Relaxed surfaces of As4S3 (Pnma)

Miller indices refer to the conventional cell with roughly a = 11.3 Å, b = 10.0 Å, c = 6.6 Å. A slab's termination, or an adsorbate's site, needn't be the most stable one. Unless it was free, the lattice is the bulk crystal's, which may come from another functional.

A (010) slab (32 As and 24 S atoms), relaxed in r2SCAN+D4:
56
Lattice="6.6032 0 0 0 11.2924 0 0 0 32.1801" pbc="T T F"
S 0.14 2.403 6.988
S 3.162 8.05 6.988
As 1.797 0.965 7.286
As 1.504 6.612 7.286
As 2.634 4.753 8.497
As 0.668 10.4 8.497
S 4.708 5.527 8.632
S 5.197 11.173 8.632
As 5.379 2.114 8.741
As 4.526 7.76 8.741
As 1.918 0.821 9.78
As 1.384 6.467 9.78
S 0.318 2.233 10.368
S 2.984 7.879 10.368
S 3.574 3.434 11.885
S 6.331 9.081 11.885
As 5.201 4.871 12.342
As 4.704 10.517 12.342
S 1.372 0.194 13.609
As 5.899 0.982 13.617
As 2.118 3.604 13.586
S 1.929 5.84 13.609
As 4.006 6.628 13.617
As 1.184 9.25 13.586
As 5.204 4.844 14.849
As 4.701 10.49 14.849
S 3.583 3.39 15.273
S 6.322 9.037 15.273
S 0.281 2.256 16.907
S 3.021 7.902 16.907
As 1.903 0.803 17.331
As 1.399 6.449 17.331
As 5.419 2.042 18.594
As 2.597 4.664 18.563
S 4.674 5.452 18.571
As 4.485 7.688 18.594
As 0.704 10.31 18.563
S 5.231 11.099 18.571
As 1.9 0.775 19.838
As 1.402 6.422 19.838
S 0.272 2.212 20.295
S 3.029 7.858 20.295
S 3.62 3.414 21.813
S 6.285 9.06 21.813
As 5.22 4.826 22.4
As 4.685 10.472 22.4
As 2.077 3.532 23.439
As 1.224 9.178 23.439
S 1.406 0.119 23.548
S 1.895 5.765 23.548
As 5.936 0.893 23.683
As 3.969 6.539 23.683
As 5.099 4.681 24.894
As 4.806 10.327 24.894
S 3.442 3.243 25.192
S 6.463 8.889 25.192

A (021) slab (48 As and 36 S atoms), relaxed in r2SCAN+D4:
84
Lattice="11.2924 0 0 0 16.5317 0 0 0 28.1435" pbc="T T F"
S 8.835 13.793 6.934
S 11.27 11.458 7.229
As 9.059 11.642 7.522
As 4.754 14.778 7.935
As 10.374 14.889 8.087
As 0.869 13.171 8.307
S 3.27 16.241 8.681
S 8.062 8.21 8.948
S 5.685 5.808 9.21
As 7.883 6.055 9.546
As 6.556 14.92 9.644
S 9.047 11.931 9.747
As 4.846 13.133 9.807
As 0.78 8.928 9.953
As 6.469 9.272 10.061
As 10.553 13.501 10.161
As 4.726 7.506 10.257
S 2.269 10.473 10.506
S 8.847 2.582 10.911
As 3.502 16.232 10.911
S 5.73 16.462 11.005
S 0.11 0.374 11.198
S 3.388 14.011 11.223
As 9.181 0.437 11.477
As 10.368 9.172 11.736
S 7.84 6.361 11.768
As 4.796 3.344 11.954
As 0.834 7.44 11.957
As 10.327 3.738 12.088
As 6.287 7.894 12.142
As 0.912 2.12 12.306
S 3.365 4.923 12.568
As 2.157 10.644 12.741
S 11.223 10.832 12.936
S 7.991 13.66 12.88
S 2.346 8.459 13.219
S 5.532 11.351 13.197
As 7.766 11.474 13.342
S 9.153 0.688 13.708
As 6.546 3.519 13.703
As 4.749 1.829 13.946
As 0.733 14.192 13.995
As 10.559 2.34 14.149
As 6.543 14.702 14.197
As 4.746 13.013 14.441
S 2.139 15.844 14.435
As 3.527 5.058 14.801
S 5.76 5.181 14.947
S 8.946 8.072 14.924
S 0.069 5.7 15.208
S 3.301 2.872 15.263
As 9.135 5.888 15.402
S 7.927 11.609 15.576
As 10.38 14.412 15.837
As 5.006 8.638 16.001
As 0.965 12.794 16.056
As 10.458 9.092 16.186
As 6.497 13.187 16.189
As 0.924 7.36 16.408
S 3.452 10.171 16.375
As 2.111 16.095 16.667
S 7.905 2.52 16.92
S 11.182 16.158 16.946
S 5.563 0.07 17.138
As 7.791 0.3 17.233
S 2.445 13.95 17.233
S 9.023 6.058 17.638
As 6.566 9.026 17.887
As 0.74 3.031 17.982
As 4.824 7.26 18.083
As 10.513 7.603 18.191
As 6.447 3.399 18.337
S 2.245 4.6 18.397
As 4.736 1.612 18.5
As 3.41 10.477 18.598
S 5.607 10.724 18.933
S 3.23 8.322 19.195
S 8.022 0.291 19.462
As 10.423 3.361 19.836
As 0.918 1.643 20.056
As 6.538 1.753 20.208
As 2.233 4.89 20.621
S 0.022 5.074 20.915
S 2.458 2.739 21.21

A (031) slab (64 As and 48 S atoms), relaxed in r2SCAN+D4:
112
Lattice="11.2924 0 0 0 22.1655 0 0 0 29.9698" pbc="T T F"
S 8.828 18.184 6.968
S 11.262 15.939 7.677
As 4.742 19.353 7.765
As 9.052 16.175 7.936
As 10.369 19.47 7.903
S 3.248 20.91 8.255
As 0.865 17.818 8.426
As 6.557 19.815 9.402
S 8.832 1.914 9.939
S 8.041 13.065 9.937
As 4.868 18.067 9.899
S 9.043 16.863 10.072
As 10.551 18.479 10.192
As 3.498 21.299 10.449
S 5.723 21.565 10.48
S 5.661 10.753 10.627
S 0.127 22.003 10.613
As 4.695 3.051 10.783
As 0.778 13.947 10.813
As 6.45 14.31 10.843
As 10.293 3.291 10.871
As 7.859 11.052 10.911
As 9.197 22.086 10.895
S 2.26 15.572 11.084
S 3.411 19.169 11.15
S 3.281 4.691 11.244
As 0.907 1.771 11.367
As 4.705 12.612 11.354
As 6.541 3.472 12.399
As 10.358 14.5 12.515
S 7.96 19.114 12.838
S 8.862 7.898 12.876
S 9.179 0.58 13.04
As 4.78 1.815 12.954
S 7.819 11.75 13.044
As 0.828 12.845 13.053
As 6.268 13.328 13.138
As 10.564 2.302 13.152
As 2.138 16.142 13.252
As 3.554 5.118 13.427
S 5.791 5.281 13.441
S 11.202 16.354 13.399
S 0.139 5.792 13.54
S 5.506 16.897 13.568
As 7.74 17.048 13.688
As 9.206 5.88 13.793
As 4.827 8.823 13.79
As 10.324 9.246 13.853
As 0.743 19.855 13.85
As 6.51 20.375 13.946
S 2.13 21.572 14.018
S 3.393 10.484 14.109
S 2.332 14.081 14.118
S 3.388 3.013 14.19
As 0.92 7.705 14.349
As 4.717 18.755 14.492
As 6.575 9.312 15.478
As 10.372 20.362 15.62
S 7.905 2.888 15.78
S 8.961 13.986 15.852
S 7.899 17.583 15.861
S 9.162 6.495 15.952
As 4.782 7.692 16.024
As 10.549 8.212 16.119
As 0.968 18.821 16.117
As 2.086 0.022 16.177
As 6.466 19.244 16.179
As 3.553 11.019 16.281
S 11.153 0.109 16.429
S 5.786 11.17 16.402
S 5.502 0.621 16.529
As 7.739 0.783 16.543
S 0.091 11.713 16.571
As 9.155 11.925 16.718
As 0.728 3.6 16.818
As 5.024 14.739 16.832
S 2.113 5.322 16.93
As 10.464 15.222 16.916
S 3.473 16.316 16.926
As 6.512 4.086 17.016
S 3.332 8.953 17.132
S 2.43 20.169 17.094
As 0.935 13.566 17.454
As 4.752 2.429 17.571
As 10.385 4.13 18.603
As 6.587 15.455 18.616
S 8.012 1.21 18.726
S 7.882 8.898 18.82
S 9.032 12.495 18.886
As 0.999 2.611 19.099
As 2.096 5.981 19.075
As 4.843 13.756 19.127
As 3.434 17.015 19.059
As 6.598 2.851 19.187
As 10.514 14.12 19.157
S 5.632 17.314 19.343
S 11.166 6.064 19.357
S 5.569 6.502 19.49
As 7.794 6.768 19.521
As 0.741 9.588 19.777
S 2.25 11.204 19.898
S 2.46 3.988 20.031
S 3.251 15.002 20.033
As 6.424 10 20.071
As 4.736 8.252 20.567
As 10.428 10.248 21.544
S 8.044 7.156 21.714
As 2.24 11.892 22.034
As 0.923 8.597 22.067
As 6.551 8.714 22.205
S 0.03 12.128 22.293
S 2.464 9.883 23.002

A (101) slab (32 As and 24 S atoms), relaxed in r2SCAN+D4:
56
Lattice="9.9442 0 0 0 13.0813 0 0 0 23.6836" pbc="T T F"
As 7.458 2.049 6.884
As 6.208 10.436 7.007
As 8.709 10.436 7.007
S 5.765 8.306 7.426
S 9.151 8.306 7.426
S 7.458 4.127 7.71
As 1.239 5.192 7.699
As 3.733 5.192 7.699
As 2.486 3.053 7.829
S 2.486 10.64 7.759
S 5.765 1.214 8.091
S 9.152 1.214 8.091
As 7.458 7.583 8.704
As 7.458 11.126 9.025
As 2.486 8.843 9.053
As 2.486 12.387 9.149
S 0.791 5.597 9.828
S 4.181 5.597 9.828
As 7.458 3.89 9.918
S 2.486 2.661 10.008
As 6.206 1.77 10.195
As 8.711 1.77 10.195
S 7.458 9.251 10.209
S 0.801 11.752 10.492
S 4.171 11.752 10.492
As 2.486 4.679 10.981
As 1.233 9.645 11.036
As 3.739 9.645 11.036
As 6.205 6.77 12.647
As 8.711 6.77 12.647
As 7.458 11.735 12.703
S 5.773 4.663 13.191
S 9.143 4.663 13.191
As 1.233 1.563 13.489
As 3.739 1.563 13.489
S 2.486 7.163 13.475
S 7.458 0.672 13.675
As 2.486 12.524 13.765
S 5.763 10.818 13.856
S 9.153 10.818 13.856
As 7.458 4.027 14.535
As 7.458 7.572 14.63
As 2.486 5.288 14.659
As 2.486 8.832 14.98
S 0.793 2.119 15.592
S 4.179 2.119 15.592
As 7.458 0.28 15.855
S 7.458 5.775 15.925
As 6.211 11.223 15.984
As 8.705 11.223 15.984
S 2.486 12.288 15.973
S 0.793 8.108 16.257
S 4.179 8.108 16.257
As 1.236 5.979 16.676
As 3.737 5.979 16.676
As 2.486 1.284 16.8

A (001) slab (32 As and 24 S atoms), relaxed in r2SCAN+D4:
56
Lattice="9.9442 0 0 0 11.2924 0 0 0 29.8243" pbc="T T F"
S 7.458 11.221 6.69
As 7.458 9.018 7.045
S 5.766 8.918 8.515
S 9.15 8.918 8.515
As 7.458 0.855 8.7
As 6.209 4.865 9.635
As 8.707 4.865 9.635
As 6.21 10.461 10.037
As 8.707 10.461 10.037
S 2.486 5.725 10.126
As 2.486 7.933 10.487
As 7.458 6.572 10.926
S 5.765 3.336 11.176
S 9.151 3.336 11.176
S 0.795 8.017 11.964
S 4.177 8.017 11.964
As 2.486 4.784 12.134
As 7.458 3.454 12.644
As 1.236 0.75 12.996
As 3.736 0.75 12.996
S 7.458 5.675 12.954
S 7.458 0.004 13.49
As 1.233 6.453 13.473
As 3.739 6.453 13.473
As 7.458 9.083 13.838
As 2.486 10.36 14.317
S 0.797 2.309 14.51
S 4.175 2.309 14.51
S 5.769 8.983 15.314
S 9.148 8.983 15.314
As 7.458 0.932 15.507
As 2.486 2.209 15.987
S 2.486 11.288 16.334
As 6.205 4.84 16.351
As 8.711 4.84 16.351
As 6.208 10.543 16.828
As 8.708 10.543 16.828
S 2.486 5.617 16.87
As 2.486 7.838 17.18
As 7.458 6.509 17.691
S 5.767 3.275 17.861
S 9.149 3.275 17.861
S 0.793 7.956 18.649
S 4.179 7.956 18.649
As 2.486 4.721 18.899
As 7.458 3.36 19.337
S 7.458 5.568 19.698
As 1.238 0.831 19.787
As 3.735 0.831 19.787
As 1.237 6.427 20.189
As 3.735 6.427 20.189
As 2.486 10.437 21.125
S 0.794 2.374 21.31
S 4.178 2.374 21.31
As 2.486 2.274 22.78
S 2.486 0.071 23.134

A (111) slab (48 As and 36 S atoms), relaxed in r2SCAN+D4:
84
Lattice="11.9369 0 0 3.6527 12.561 0 0 0 29.6536" pbc="T T F"
As 9.417 6.166 6.968
S 12.064 10.996 7.476
As 9.814 3.803 7.632
As 11.507 5.534 8.161
S 8.14 6.899 8.613
As 10.826 9.523 8.564
As 8.323 0.307 8.692
As 3.506 9.785 8.805
S 6.096 0.44 8.946
S 14.2 7.96 8.982
As 2.276 1.488 9.301
S 11.988 1.238 9.444
S 8.673 3.68 9.521
As 9.12 10.989 9.627
S 2.406 3.594 10.049
As 5.555 9.121 10.074
S 10.989 6.056 10.244
As 8.771 5.732 10.422
S 5.039 7.056 10.696
S 12.454 11.99 10.702
As 11.125 10.232 10.92
As 2.814 7.046 10.953
S 2.83 0.429 11.198
As 3.79 10.463 11.167
As 11.439 1.921 11.484
As 5.771 3.522 11.85
As 1.236 3.635 11.935
S 2.625 8.895 12.218
S 8.312 8.494 12.534
As 6.124 1.199 12.64
As 1.563 1.331 12.78
As 7.843 2.917 13.123
S 4.506 4.38 13.457
As 11.714 7.174 13.637
As 7.132 7.016 13.698
As 8.235 10.406 13.702
S 10.426 5.394 13.948
S 6.018 10.487 14.049
As 14.16 11.684 14.324
S 4.962 1.195 14.532
S 11.938 11.411 14.476
As 5.45 8.474 14.79
As 13.792 6.496 14.863
S 10.628 1.214 15.121
S 7.304 3.559 15.177
As 5.082 3.286 15.33
S 13.224 4.483 15.605
S 8.816 9.576 15.706
As 11.008 4.564 15.951
As 7.528 7.796 16.017
As 12.111 7.954 15.956
S 14.737 10.59 16.197
As 11.399 12.053 16.531
As 2.09 1.078 16.873
As 9.465 1.21 17.014
S 10.931 6.476 17.119
S 4.68 6.075 17.435
As 6.07 11.335 17.719
As 13.472 11.448 17.804
As 4.151 0.488 18.17
S 0.822 1.98 18.455
As 3.515 4.508 18.487
As 8.117 4.738 18.733
As 4.492 7.924 18.701
S 6.788 2.98 18.951
S 14.203 7.914 18.957
As 10.472 9.238 19.232
S 8.254 8.914 19.41
As 1.75 5.849 19.58
S 4.899 11.376 19.604
As 10.123 3.981 20.027
S 10.57 11.29 20.133
S 3.602 1.171 20.21
As 1.377 0.921 20.353
S 9.493 1.969 20.707
S 5.042 7.01 20.671
As 3.799 5.185 20.849
As 7.267 2.102 20.962
S 11.103 8.071 21.041
As 8.417 5.447 21.089
As 7.735 9.436 21.493
As 9.428 11.167 22.022
S 7.178 3.974 22.178
As 9.826 8.804 22.686

A (210) slab (48 As and 36 S atoms), relaxed in r2SCAN+D4:
84
Lattice="6.6032 0 0 0 22.8707 0 0 0 27.8397" pbc="T T F"
As 5.811 8.2 6.93
As 4.094 19.635 6.93
S 2.958 0.302 7.422
S 0.344 11.737 7.422
S 1.298 7.806 7.525
S 2.003 19.241 7.525
As 4.645 6.21 7.862
As 5.26 17.646 7.862
As 4.403 1.687 8.426
As 5.502 13.122 8.426
S 6.305 5.1 8.809
S 3.6 16.535 8.809
As 1.932 11.341 8.913
As 1.369 22.776 8.913
As 4.672 8.367 9.125
As 5.233 19.802 9.125
S 2.929 3.2 9.172
S 0.372 14.635 9.172
As 1.174 6.664 9.456
As 2.128 18.099 9.456
As 1.347 2.047 10.21
As 1.955 13.483 10.21
S 4.651 0.534 10.343
S 5.254 11.969 10.343
S 6.344 8.017 10.532
S 3.561 19.452 10.532
As 2.6 0.087 11.059
As 0.702 11.522 11.059
As 4 5.423 11.84
As 5.904 16.858 11.84
S 3.021 8.908 12.367
S 0.281 20.343 12.367
S 1.925 5.045 12.529
S 1.376 16.48 12.529
As 5.197 3.461 12.762
As 4.708 14.896 12.762
As 4.487 10.283 13.365
As 5.418 21.718 13.365
S 3.573 2.37 13.807
As 1.401 8.578 13.846
S 6.332 13.805 13.807
As 1.901 20.013 13.846
S 0.271 0.418 14.033
As 5.203 5.645 13.994
S 3.031 11.853 14.033
As 4.702 17.081 13.994
As 2.116 3.94 14.475
As 1.186 15.375 14.475
As 1.407 10.762 15.077
As 1.895 22.198 15.077
S 4.678 9.178 15.311
S 5.227 20.613 15.311
S 3.582 5.316 15.473
S 6.322 16.751 15.473
As 2.603 8.8 16
As 0.699 20.236 16
As 5.902 2.701 16.781
As 4.003 14.136 16.781
S 0.26 6.206 17.307
S 3.042 17.642 17.307
S 1.35 2.254 17.497
S 1.952 13.689 17.497
As 4.649 0.74 17.63
As 5.256 12.176 17.63
As 5.429 7.559 18.384
As 4.475 18.995 18.384
As 1.931 5.856 18.714
S 3.674 11.023 18.668
As 1.371 17.291 18.714
S 6.231 22.458 18.668
As 4.671 2.882 18.927
As 5.234 14.318 18.927
S 0.298 9.123 19.03
S 3.003 20.559 19.03
As 1.101 1.101 19.414
As 2.2 12.536 19.414
As 1.958 8.013 19.978
As 1.343 19.448 19.978
S 5.305 6.417 20.315
S 4.6 17.853 20.315
S 6.259 2.486 20.418
S 3.646 13.921 20.418
As 0.793 6.023 20.909
As 2.509 17.458 20.909

A (120) slab (48 As and 36 S atoms), relaxed in r2SCAN+D4:
84
Lattice="6.6032 0 0 0 24.6772 0 0 0 29.1848" pbc="T T F"
As 5.156 0.74 6.954
S 3.454 24.032 7.226
As 4.078 2.958 7.286
S 0.235 10.836 7.584
S 1.983 2.375 7.673
As 1.835 9.593 8.468
As 2.091 0.37 8.683
As 5.263 1.88 9.177
As 4.803 20.324 9.193
As 5.426 11.286 9.259
S 6.465 18.884 9.45
As 5.928 22.506 9.605
S 3.095 5.573 9.873
S 5.174 9.187 10.029
S 1.404 21.848 10.002
S 3.615 0.872 10.25
As 0.619 8.376 10.265
As 1.438 4.436 10.812
As 1.9 10.423 10.825
S 0.328 11.979 10.771
As 1.235 19.821 10.951
As 4.694 21.401 11.449
As 4.496 6.082 11.547
As 5.182 15.201 11.465
S 3.555 13.717 11.686
As 3.984 17.349 11.829
S 0.29 0.392 12.146
S 1.911 16.641 12.179
S 4.662 4.028 12.441
S 6.308 20.324 12.515
As 2.578 3.308 12.705
S 2.994 6.939 12.975
As 1.372 5.434 13.107
As 2.105 14.623 13.139
As 1.916 23.92 13.124
As 5.197 16.293 13.716
As 5.426 0.881 13.776
As 4.702 10.115 13.752
S 6.328 8.617 13.917
As 5.893 12.234 14.22
S 3.028 19.824 14.442
S 1.366 11.516 14.543
S 5.237 23.496 14.642
S 3.575 15.188 14.743
As 0.711 22.778 14.965
S 0.275 1.718 15.268
As 1.901 0.22 15.433
As 1.177 9.454 15.408
As 1.406 18.719 15.469
As 4.498 20.389 16.046
As 5.231 4.901 16.077
As 4.688 11.093 16.06
S 3.609 3.396 16.21
As 4.025 7.027 16.48
S 1.941 6.307 16.744
S 0.295 14.688 16.67
S 6.313 9.943 17.038
S 4.692 18.371 17.006
As 2.619 17.663 17.355
S 3.048 21.295 17.499
As 2.107 4.253 17.638
As 1.91 13.611 17.736
As 1.421 19.811 17.72
As 5.368 15.191 18.234
As 5.166 5.899 18.373
S 6.276 23.033 18.414
As 4.704 24.589 18.36
As 5.984 1.959 18.92
S 2.988 9.463 18.935
S 1.429 1.148 19.156
S 5.2 13.164 19.182
S 3.508 4.762 19.312
As 0.675 12.506 19.58
S 0.138 16.128 19.735
As 1.177 23.726 19.925
As 1.34 8.454 20.008
As 1.8 14.688 19.991
As 4.512 9.965 20.501
As 4.768 0.742 20.717
S 4.62 7.96 21.512
S 6.368 24.176 21.6
As 2.525 7.376 21.899
S 3.149 10.98 21.959
As 1.447 9.595 22.231

A (430) slab (96 As and 72 S atoms), relaxed in r2SCAN+D4:
168
Lattice="6.6032 0 0 0 52.2481 0 0 0 29.1762" pbc="T T F"
S 3.032 1.978 6.929
S 0.27 28.102 6.929
As 5.823 9.744 7.893
As 4.082 35.868 7.893
As 4.45 3.116 8.231
As 5.455 29.24 8.231
As 1.436 1.25 8.275
As 1.865 27.374 8.275
S 1.311 9.273 8.428
S 1.991 35.397 8.428
As 4.667 7.621 8.482
As 5.238 33.745 8.482
S 0.329 13.188 9.038
S 2.972 39.312 9.038
S 6.334 6.381 9.241
S 3.571 32.505 9.241
S 2.952 4.403 9.293
S 0.35 30.527 9.293
S 4.706 1.569 9.844
S 5.199 27.693 9.844
As 1.378 3.032 10.027
As 4.14 21.079 10.044
As 1.923 29.156 10.027
As 5.765 47.203 10.044
As 1.186 7.829 10.144
As 4.675 9.543 10.08
As 2.115 33.953 10.144
As 5.23 35.667 10.08
As 5.496 14.365 10.289
As 4.409 40.489 10.289
As 2.659 0.946 10.42
As 1.928 12.526 10.421
As 0.643 27.07 10.42
As 1.374 38.65 10.421
As 5.29 18.947 10.608
S 2.044 20.599 10.556
As 4.614 45.072 10.608
S 1.257 46.723 10.556
S 0.369 15.717 11.295
S 3.62 17.695 11.336
S 3.129 24.445 11.288
S 2.932 41.841 11.295
S 6.284 43.819 11.336
S 0.172 50.569 11.288
S 6.341 8.976 11.42
S 3.564 35.1 11.42
S 5.258 12.879 11.963
S 4.647 39.003 11.963
As 1.959 14.394 12.089
As 1.342 40.518 12.089
As 2.156 19.126 12.249
As 5.27 20.844 12.238
As 1.145 45.25 12.249
As 4.635 46.968 12.238
As 3.998 6.188 12.264
As 5.907 32.312 12.264
As 0.711 12.309 12.57
As 1.473 23.8 12.613
As 4.533 25.604 12.597
As 2.59 38.433 12.57
As 1.829 49.924 12.613
As 5.372 51.728 12.597
As 5.189 4.077 12.773
As 4.716 30.201 12.773
S 1.921 5.681 12.859
S 1.38 31.805 12.859
S 3.029 9.538 13.377
S 0.272 35.662 13.377
S 0.27 0.852 13.538
S 3.031 26.976 13.538
S 3.56 2.802 13.571
S 3.592 20.258 13.555
S 6.345 28.926 13.571
S 6.313 46.382 13.555
S 4.698 24.105 14.265
As 1.408 25.666 14.284
S 5.207 50.229 14.265
As 1.894 51.79 14.284
As 5.199 5.969 14.42
As 5.917 17.45 14.373
As 4.706 32.093 14.42
As 3.988 43.574 14.373
As 2.107 4.208 14.544
As 1.195 30.332 14.544
As 4.496 10.685 14.632
As 5.409 36.809 14.632
As 1.405 8.924 14.756
As 2.615 23.567 14.803
As 1.897 35.048 14.756
As 0.687 49.691 14.803
As 4.71 15.35 14.892
S 1.396 16.911 14.912
As 5.195 41.474 14.892
S 1.905 43.035 14.912
S 3.043 12.09 15.605
S 6.333 14.04 15.638
S 0.29 20.759 15.621
S 0.258 38.214 15.605
S 3.572 40.164 15.638
S 3.012 46.883 15.621
S 3.574 5.354 15.799
S 6.331 31.479 15.799
S 4.682 9.212 16.317
S 5.223 35.336 16.317
As 1.414 10.815 16.403
As 1.887 36.939 16.403
As 5.892 2.583 16.606
As 1.231 15.413 16.579
As 4.775 17.217 16.563
As 4.013 28.707 16.606
As 2.07 41.537 16.579
As 5.13 43.341 16.563
As 2.605 8.704 16.912
As 1.969 20.173 16.938
As 5.458 21.891 16.927
As 0.697 34.828 16.912
As 1.333 46.297 16.938
As 4.447 48.015 16.927
As 4.644 0.499 17.087
As 5.261 26.623 17.087
S 1.345 2.014 17.213
S 1.957 28.138 17.213
S 0.262 5.917 17.756
S 0.319 23.322 17.841
S 3.04 32.041 17.756
S 2.983 49.446 17.841
S 6.431 16.572 17.889
S 3.671 25.299 17.881
S 3.474 42.696 17.889
S 6.234 51.423 17.881
S 5.346 20.417 18.62
As 1.989 22.069 18.568
S 4.559 46.541 18.62
As 1.313 48.193 18.568
As 4.676 2.366 18.756
As 3.944 13.946 18.756
As 5.229 28.49 18.756
As 5.961 40.07 18.756
As 1.107 0.527 18.887
As 2.194 26.651 18.887
As 5.417 7.064 19.032
As 4.488 33.188 19.032
As 1.929 5.349 19.096
As 5.225 11.86 19.149
As 0.838 19.938 19.132
As 1.373 31.473 19.096
As 4.68 37.984 19.149
As 2.463 46.062 19.132
S 1.897 13.323 19.332
S 1.404 39.447 19.332
S 0.269 8.511 19.935
S 3.651 10.489 19.883
S 3.032 34.635 19.935
S 6.254 36.613 19.883
S 6.274 1.704 20.138
S 3.631 27.828 20.138
S 5.292 5.619 20.748
As 1.936 7.272 20.694
S 4.613 31.744 20.748
As 1.366 33.396 20.694
As 2.153 11.776 20.945
As 5.167 13.643 20.901
As 1.148 37.9 20.945
As 4.738 39.767 20.901
As 0.78 5.148 21.283
As 2.521 31.272 21.283
S 3.571 12.915 22.247
S 6.333 39.039 22.247

A (110) slab (32 As and 24 S atoms), relaxed in r2SCAN+D4:
56
Lattice="6.6032 0 0 0 15.0468 0 0 0 30.0864" pbc="T T F"
As 5.84 10.749 6.89
As 4.753 8.533 7.21
S 1.331 10.291 7.42
S 6.45 7.276 7.863
S 0.305 13.998 8.567
As 1.221 8.661 8.963
As 4.658 10.264 9.012
As 1.903 13.171 9.858
As 5.467 15.007 9.952
S 6.309 9.602 10.324
As 3.986 6.576 10.626
As 5.195 4.419 10.872
S 0.338 1.175 11.123
S 1.914 5.978 11.141
S 5.227 13.315 11.418
S 3.576 3.043 11.49
As 1.924 14.809 11.752
As 0.679 12.679 11.958
S 3 9.715 12.274
As 2.111 4.307 12.626
As 5.193 6.088 12.736
As 1.383 8.922 13.569
As 4.466 10.699 13.661
S 3.568 5.299 14.019
As 5.892 2.376 14.408
As 4.69 0.222 14.643
S 3.007 11.963 14.805
S 1.361 1.788 14.946
S 4.662 9.022 15.14
S 6.308 13.894 15.282
As 1.388 10.587 15.443
As 2.59 8.434 15.678
S 0.267 5.51 16.067
As 1.164 0.11 16.425
As 4.685 1.887 16.517
As 1.891 4.721 17.351
As 5.413 6.502 17.46
S 6.301 1.094 17.813
As 3.981 13.177 18.129
As 5.226 11.048 18.334
S 0.274 7.766 18.596
S 1.925 12.541 18.668
S 5.216 4.831 18.945
S 3.64 9.634 18.964
As 1.894 6.39 19.215
As 0.684 4.233 19.46
S 3.007 1.208 19.762
As 2.166 10.849 20.135
As 5.205 12.685 20.228
As 1.356 0.546 21.074
As 4.522 2.148 21.124
S 3.607 11.858 21.52
S 3.149 3.533 22.223
S 4.632 0.518 22.667
As 1.451 2.276 22.876
As 2.538 0.06 23.197

A (201) slab (48 As and 36 S atoms), relaxed in r2SCAN+D4 with the first 39 atoms held:
84
Lattice="9.9442 0 0 0 17.3761 0 0 0 28.8429" pbc="T T F"
As 7.458 7.342 11.696
S 5.766 10.669 12.041
S 9.15 10.669 12.041
As 2.486 8.41 12.228
S 7.458 5.247 12.433
As 2.486 12.262 12.369
S 7.458 13.507 12.799
As 1.233 14.326 12.925
As 3.739 14.326 12.925
As 1.233 5.244 13.261
As 3.739 5.244 13.261
S 0.794 7.418 13.32
S 4.178 7.418 13.32
S 5.766 17.297 13.803
S 9.15 17.297 13.803
As 6.205 2.094 13.862
As 8.712 2.094 13.862
As 6.205 10.389 14.198
As 8.712 10.389 14.198
S 2.486 11.208 14.323
S 2.486 2.091 14.69
As 7.458 12.453 14.754
As 7.458 16.305 14.895
S 0.794 14.046 15.082
S 4.178 14.046 15.082
As 2.486 17.373 15.427
As 7.458 6.883 15.523
As 2.486 12.813 15.892
As 7.458 2.323 15.987
S 5.766 5.65 16.332
S 9.15 5.65 16.332
As 2.486 3.391 16.519
S 7.458 0.229 16.724
As 2.486 7.243 16.66
S 7.458 8.488 17.091
As 1.233 9.307 17.216
As 3.739 9.307 17.216
As 1.233 0.226 17.553
As 3.739 0.226 17.553
As 7.458 16.726 6.939
S 5.764 15.537 7.788
S 9.152 15.537 7.788
As 2.486 17.307 8.054
S 7.458 1.025 8.432
As 1.237 1.987 8.644
As 3.735 1.987 8.644
S 5.766 4.962 9.503
S 9.15 4.962 9.503
As 6.209 7.129 9.574
As 8.708 7.129 9.574
As 6.205 15.349 9.949
As 8.711 15.349 9.949
S 2.486 16.208 9.972
As 7.458 0.057 10.425
S 2.486 7.119 10.399
As 7.458 3.963 10.581
S 0.794 1.662 10.788
S 4.178 1.662 10.788
As 2.486 5.03 11.134
As 7.458 11.897 11.231
As 2.486 0.413 11.569
S 0.795 2.397 17.608
S 4.177 2.397 17.608
As 6.205 14.45 18.032
As 8.711 14.45 18.032
S 5.771 12.277 18.094
S 9.146 12.277 18.094
As 6.21 5.356 18.479
As 8.706 5.356 18.479
S 2.486 6.198 18.622
As 7.458 7.42 19.032
S 2.486 14.51 18.993
As 7.458 11.362 19.254
S 0.796 9.039 19.374
S 4.176 9.039 19.374
As 2.486 12.39 19.641
As 7.458 14.794 20.139
As 2.486 7.808 20.177
As 2.486 15.725 20.89
S 7.458 12.76 21.002
As 1.236 12.528 21.77
As 3.736 12.528 21.77
S 0.79 14.691 21.917
S 4.182 14.691 21.917
